Relaxed structures: P63/mmc Mg(0001) on Fd-3m YRh2(111)

3 cells of Mg(0001) on 1 of YRh2(111), with [01-10] along [10-1]; the film is strained by −2.8% and −2.8% in the plane and +1.4% along its normal. The learned potential PET-MAD placed the film on the substrate, for up to three pairs of terminations. DFT then relaxed up to 6 Å on each side of the interface, with the rest of the substrate held and the rest of the film rigid, and the same atoms of each slab alone.

The interface (Mg15Rh12Y6), relaxed in r2SCAN+rVV10:
33
Lattice="5.2905 0 0 -2.6452 4.5817 0 0 0 38.4" pbc="T T F"
Y 0.018 3.054 6.826
Rh 1.309 0.745 8.213
Rh 3.999 0.751 8.222
Rh 2.653 3.078 8.216
Y 0.001 3.056 9.952
Rh 2.645 1.528 10.294
Y -0.001 0 10.902
Rh 2.645 0 12.522
Rh -1.323 2.291 12.522
Rh 1.323 2.291 12.522
Y 5.288 0.001 14.183
Rh -0.002 3.055 14.659
Y 2.644 1.528 15.199
Rh -0.014 1.539 16.825
Rh -1.317 3.832 16.799
Rh 1.322 3.802 16.82
Y 2.646 1.527 18.392
Rh 2.633 4.581 19.008
Mg -0.832 1.502 21.071
Mg 1.734 3.105 21.061
Mg -0.933 4.527 21.061
Mg 2.642 1.526 23.712
Mg -0.004 3.055 23.705
Mg 5.284 0.001 23.786
Mg 4.402 1.526 26.357
Mg 1.757 3.053 26.357
Mg -0.888 4.58 26.357
Mg 2.639 1.522 28.983
Mg -0.006 3.049 28.983
Mg 2.639 4.576 28.983
Mg 4.403 1.526 31.633
Mg 1.758 3.053 31.633
Mg -0.887 4.581 31.633

The strained slab of P63/mmc Mg(0001) alone (Mg15), relaxed in r2SCAN+rVV10:
15
Lattice="5.2905 0 0 -2.6452 4.5817 0 0 0 24" pbc="T T F"
Mg 4.399 1.523 6.736
Mg 1.754 3.05 6.732
Mg -0.892 4.577 6.727
Mg 2.631 1.521 9.377
Mg -0.012 3.049 9.381
Mg 2.634 4.576 9.379
Mg 4.4 1.523 11.997
Mg 1.754 3.05 11.997
Mg -0.891 4.577 11.997
Mg 2.637 1.519 14.623
Mg -0.008 3.046 14.623
Mg 2.637 4.573 14.623
Mg 4.401 1.523 17.273
Mg 1.755 3.05 17.273
Mg -0.89 4.578 17.273

The interface (Mg15Rh12Y6), relaxed in r2SCAN+rVV10:
33
Lattice="5.2905 0 0 -2.6452 4.5817 0 0 0 38.4" pbc="T T F"
Rh 1.311 0.756 7.364
Rh 3.977 0.752 7.359
Rh 2.642 3.064 7.362
Y -0.003 3.051 8.53
Rh 2.647 1.525 9.437
Y 2.644 4.578 9.882
Rh -1.303 2.3 11.525
Rh 1.306 2.297 11.529
Rh 0.001 4.558 11.525
Y 0 0 13.163
Rh 0.007 3.051 13.721
Y 2.65 1.523 14.142
Rh 0.012 1.494 15.862
Rh -1.338 3.818 15.866
Rh 1.348 3.831 15.866
Y 2.645 1.526 17.362
Y 0.002 3.053 18.158
Rh -2.638 4.579 18.254
Mg 1.666 0.111 20.573
Mg 4.352 1.376 20.568
Mg 1.914 3.073 20.576
Mg 0.006 3.054 23.074
Mg 0.006 0.003 23.25
Mg 2.656 1.526 23.2
Mg -0.878 1.525 25.773
Mg 1.768 3.052 25.773
Mg -0.878 4.58 25.773
Mg 2.65 1.521 28.4
Mg 0.005 3.048 28.4
Mg -2.64 4.576 28.4
Mg -0.877 1.526 31.05
Mg 1.769 3.053 31.05
Mg -0.877 4.58 31.05

The interface (Mg15Rh12Y6), relaxed in r2SCAN+rVV10:
33
Lattice="5.2905 0 0 -2.6452 4.5817 0 0 0 38.4" pbc="T T F"
Rh 0.01 0.001 6.625
Y 0 3.045 7.077
Rh 1.336 0.755 8.683
Rh 3.96 0.768 8.678
Rh 2.638 3.037 8.672
Y 0 3.05 10.318
Rh 2.647 1.525 10.856
Y 2.645 4.577 11.342
Rh 2.645 0 13.013
Rh -1.323 2.291 13.013
Rh 1.323 2.291 13.013
Y 2.641 4.581 14.605
Rh -0.01 3.057 15.185
Y 2.65 1.518 15.56
Rh 0.003 1.505 17.292
Rh -1.32 3.805 17.337
Rh 1.335 3.81 17.304
Y 2.645 1.514 18.582
Mg 0.006 3.036 19.788
Mg 2.641 4.57 19.877
Mg 2.637 1.538 21.576
Mg 1.288 3.84 23.497
Mg 1.268 0.783 24.096
Mg -1.34 2.326 24.113
Mg 3.053 0.801 26.651
Mg 0.407 2.328 26.651
Mg 3.053 3.855 26.651
Mg 1.29 0.797 29.278
Mg 3.935 2.324 29.278
Mg 1.29 3.852 29.278
Mg 3.054 0.801 31.927
Mg 0.408 2.329 31.927
Mg 3.054 3.856 31.927
